Relaxed structures from a DFT study of these cases:
- the reaction La* + 3 F* → La vacancy + LaF3(g) at a top La atom (originally bonded to 9 F) on LaF3(0001)
- the reaction La* + 3 F* + 2 PMe3(g) → La vacancy + LaF3(PMe3)2(g) at a top La atom (originally bonded to 9 F) on LaF3(0001)
- the etch reaction LaF3(s) + 2 PMe3(g) → LaF3(PMe3)2(g) of bulk LaF3 (P-3c1)
- a top La atom (originally bonded to 9 F) carrying 1 PMe3 on LaF3(0001)

They can include metastable forms and reference structures, such as a clean host or a free molecule. Learned potentials proposed many of the starting structures, and made any amorphous part.

A molecule (C6F3H18LaP2), relaxed in r2SCAN+rVV10:
30
C6F3H18LaP2
La -1.828 -0.078 -0.087
F -0.534 -0.452 -1.797
F -3.964 -0.19 -0.23
F -0.821 0.396 1.78
P -0.431 2.606 -0.97
C -0.524 4.332 -0.37
C 1.247 2.107 -0.444
C -0.212 2.813 -2.771
H -0.523 4.336 0.72
H -1.451 4.793 -0.711
H 0.321 4.924 -0.73
H 2 2.835 -0.755
H 1.267 1.996 0.64
H 1.473 1.14 -0.895
H -0.04 1.827 -3.204
H 0.631 3.468 -3.001
H -1.118 3.23 -3.212
P -0.3 -2.634 0.935
C -0.292 -2.91 2.739
C -0.139 -4.326 0.261
C 1.371 -1.948 0.653
H -1.198 -3.437 3.041
H 0.579 -3.49 3.053
H -0.28 -1.937 3.23
H 0 -4.272 -0.819
H -1.049 -4.892 0.459
H 0.711 -4.852 0.703
H 2.149 -2.617 1.029
H 1.514 -1.78 -0.415
H 1.439 -0.988 1.167
